Relaxed structures: Fm-3m Ag(111) on I-43m Pd16S7(110)

15 cells of Ag(111) on 2 of Pd16S7(110), with [1-32] along [1-1-1]; the film is strained by +3.4% and +1.3% in the plane and −1.6% along its normal. The learned potential PET-MAD placed the film on the substrate, for up to three pairs of terminations. DFT then relaxed up to 6 Å on each side of the interface, with the rest of the substrate held and the rest of the film rigid, and the same atoms of each slab alone.

The strained slab of Fm-3m Ag(111) alone (Ag75), relaxed in r2SCAN+rVV10:
75
Lattice="7.7564 0 0 2.5854 14.6255 0 0 0 22.4" pbc="T T F"
Ag 7.363 0.454 6.58
Ag 2.365 1.431 6.58
Ag 5.123 2.403 6.581
Ag 7.88 3.381 6.582
Ag 2.882 4.354 6.581
Ag 5.638 5.33 6.582
Ag 8.396 6.304 6.58
Ag 3.399 7.281 6.582
Ag 6.157 8.255 6.58
Ag 8.914 9.233 6.581
Ag 3.918 10.206 6.58
Ag 6.676 11.183 6.582
Ag 9.433 12.154 6.581
Ag 4.433 13.13 6.581
Ag 7.192 14.106 6.583
Ag 5.691 0.799 8.89
Ag 0.693 1.775 8.889
Ag 3.451 2.752 8.889
Ag 6.209 3.725 8.892
Ag 1.21 4.701 8.888
Ag 3.964 5.677 8.89
Ag 6.724 6.65 8.889
Ag 1.723 7.627 8.89
Ag 4.486 8.6 8.89
Ag 7.245 9.576 8.889
Ag 2.245 10.549 8.889
Ag 5.002 11.524 8.89
Ag 7.759 12.5 8.89
Ag 2.761 13.474 8.89
Ag 5.518 14.45 8.889
Ag 1.259 0.172 11.19
Ag 4.017 1.147 11.19
Ag 6.775 2.122 11.19
Ag 1.776 3.097 11.19
Ag 4.534 4.072 11.19
Ag 7.292 5.047 11.19
Ag 2.293 6.022 11.19
Ag 5.051 6.997 11.19
Ag 7.809 7.972 11.19
Ag 2.81 8.947 11.19
Ag 5.568 9.922 11.19
Ag 8.326 10.897 11.19
Ag 3.327 11.872 11.19
Ag 6.085 12.847 11.19
Ag 8.843 13.822 11.19
Ag 7.35 0.491 13.505
Ag 2.352 1.466 13.505
Ag 5.109 2.441 13.505
Ag 7.867 3.416 13.505
Ag 2.869 4.391 13.505
Ag 5.627 5.366 13.505
Ag 8.384 6.341 13.505
Ag 3.386 7.316 13.505
Ag 6.144 8.291 13.505
Ag 8.902 9.266 13.505
Ag 3.903 10.242 13.505
Ag 6.661 11.217 13.505
Ag 9.419 12.192 13.505
Ag 4.42 13.167 13.505
Ag 7.178 14.142 13.505
Ag 5.684 0.82 15.82
Ag 0.686 1.795 15.82
Ag 3.443 2.77 15.82
Ag 6.201 3.745 15.82
Ag 1.203 4.72 15.82
Ag 3.961 5.695 15.82
Ag 6.718 6.67 15.82
Ag 1.72 7.645 15.82
Ag 4.478 8.621 15.82
Ag 7.236 9.596 15.82
Ag 2.237 10.571 15.82
Ag 4.995 11.546 15.82
Ag 7.753 12.521 15.82
Ag 2.754 13.496 15.82
Ag 5.512 14.471 15.82

The interface (Ag75Pd64S28), relaxed in r2SCAN+rVV10:
167
Lattice="7.7564 0 0 2.5854 14.6255 0 0 0 35.84" pbc="T T F"
Pd 0.542 0.77 6.639
Pd 5.713 8.082 6.639
Pd 3.704 0.821 6.697
Pd 7.299 3.764 6.698
Pd 8.875 8.133 6.697
Pd 4.714 11.077 6.698
S 4.38 6.198 6.916
S 9.551 13.511 6.916
Pd 2.138 3.016 7.32
Pd 7.309 10.328 7.32
Pd 4.721 4.003 7.587
Pd 2.197 5.784 7.59
Pd 2.136 11.316 7.587
Pd 7.368 13.096 7.59
S 5.205 1.847 7.981
S 7.758 5.52 7.987
S 2.619 9.16 7.981
S 5.172 12.832 7.987
Pd 2.097 0.311 8.796
Pd 7.347 2.081 8.798
Pd 7.268 7.624 8.796
Pd 4.761 9.394 8.798
Pd 4.67 6.606 9.204
Pd 9.841 13.918 9.204
S 1.755 2.487 9.485
S 6.926 9.8 9.485
Pd 4.748 0.34 9.671
Pd 6.488 4.587 9.677
Pd 2.162 7.652 9.671
Pd 3.902 11.899 9.677
Pd 3.136 4.433 9.812
Pd 8.307 11.745 9.812
Pd 6.427 1.842 11.338
Pd 3.206 1.926 11.329
Pd 0.748 3.666 11.333
S 5.028 3.682 11.273
S 1.785 5.975 11.267
Pd 7.337 6.679 11.336
S 5.141 7.279 11.316
Pd 3.842 9.155 11.338
Pd 8.377 9.239 11.329
S 2.442 10.994 11.273
Pd 5.919 10.979 11.333
S 6.955 13.288 11.267
Pd 4.752 13.991 11.336
S 10.311 14.592 11.316
Pd 3.185 4.505 12.787
Pd 8.356 11.817 12.787
Pd 4.744 0.273 12.888
Pd 6.432 4.563 12.888
Pd 2.158 7.586 12.888
Pd 3.847 11.876 12.888
S 1.79 2.552 13.31
S 6.965 9.842 13.318
Pd 4.748 6.72 13.47
Pd 9.922 14.044 13.484
Pd 7.348 7.631 13.936
Pd 2.18 0.364 13.954
Pd 7.355 2.176 13.985
Pd 4.769 9.472 13.952
S 5.169 1.807 14.51
S 7.74 5.456 14.499
S 2.573 9.145 14.472
S 5.176 12.812 14.455
Pd 4.74 3.968 15.039
Pd 2.172 5.775 14.988
Pd 2.156 11.302 15.023
Pd 7.351 13.117 15.015
Pd 2.161 3.054 15.541
Pd 7.358 10.39 15.533
S 4.352 6.167 15.668
S 9.536 13.488 15.698
Pd 3.861 0.902 16.139
Pd 5.795 8.143 16.128
Pd 8.993 8.223 16.066
Pd 4.773 11.274 16.067
Pd 0.585 0.812 16.175
Pd 7.327 3.956 16.169
Pd 3.406 7.48 17.525
Pd 6.014 0.023 17.643
Pd 1.344 5.628 17.598
Pd 5.783 5.743 17.624
S 4.533 9.56 17.578
Pd 2.316 10.28 17.61
Pd 6.445 12.847 17.634
Pd 3.245 12.911 17.619
S 4.927 14.607 17.628
S 7.032 2.23 17.714
Pd 4.845 3.103 17.692
S 2.609 3.711 17.686
S 7.546 7.352 17.667
S 7.85 10.991 17.707
Ag 1.572 8.261 19.668
Ag 0.597 2.503 19.901
Ag 3.795 6.25 19.913
Ag 7.025 10.21 19.932
Ag 4.84 12.169 19.863
Ag 2.813 0.513 19.992
Ag 5.512 1.481 19.974
Ag 6.058 4.382 19.96
Ag 6.495 7.304 19.986
Ag 4.241 9.228 20.006
Ag 2.104 11.378 20.018
Ag 7.651 13.255 20.006
Ag 2.588 14.217 19.955
Ag 3.305 3.395 20.073
Ag 1.002 5.365 20.167
Ag 1.119 0.875 22.245
Ag 2.152 6.765 22.243
Ag 7.669 8.647 22.2
Ag 2.609 9.635 22.231
Ag 5.408 10.594 22.231
Ag 3.886 1.801 22.29
Ag 6.643 2.802 22.25
Ag 1.621 3.749 22.308
Ag 4.379 4.756 22.28
Ag 7.098 5.736 22.31
Ag 4.886 7.679 22.259
Ag 8.153 11.571 22.263
Ag 3.201 12.575 22.262
Ag 5.933 13.5 22.254
Ag 8.714 14.51 22.277
Ag 4.422 0.225 24.562
Ag 7.18 1.201 24.562
Ag 2.182 2.176 24.562
Ag 4.939 3.151 24.562
Ag 7.697 4.126 24.562
Ag 2.699 5.101 24.562
Ag 5.457 6.076 24.562
Ag 8.214 7.051 24.562
Ag 3.216 8.026 24.562
Ag 5.974 9.001 24.562
Ag 8.732 9.976 24.562
Ag 3.733 10.951 24.562
Ag 6.491 11.926 24.562
Ag 9.248 12.901 24.562
Ag 4.25 13.876 24.562
Ag 2.757 0.545 26.877
Ag 5.515 1.52 26.877
Ag 0.516 2.495 26.877
Ag 3.274 3.47 26.877
Ag 6.032 4.445 26.877
Ag 1.034 5.42 26.877
Ag 3.791 6.395 26.877
Ag 6.549 7.37 26.877
Ag 1.551 8.345 26.877
Ag 4.309 9.32 26.877
Ag 7.066 10.295 26.877
Ag 2.068 11.271 26.877
Ag 4.826 12.246 26.877
Ag 7.583 13.221 26.877
Ag 2.585 14.196 26.877
Ag 1.091 0.874 29.192
Ag 3.849 1.849 29.192
Ag 6.607 2.824 29.192
Ag 1.608 3.799 29.192
Ag 4.366 4.774 29.192
Ag 7.124 5.749 29.192
Ag 2.125 6.724 29.192
Ag 4.883 7.699 29.192
Ag 7.641 8.674 29.192
Ag 2.643 9.65 29.192
Ag 5.4 10.625 29.192
Ag 8.158 11.6 29.192
Ag 3.16 12.575 29.192
Ag 5.917 13.55 29.192
Ag 8.675 14.525 29.192
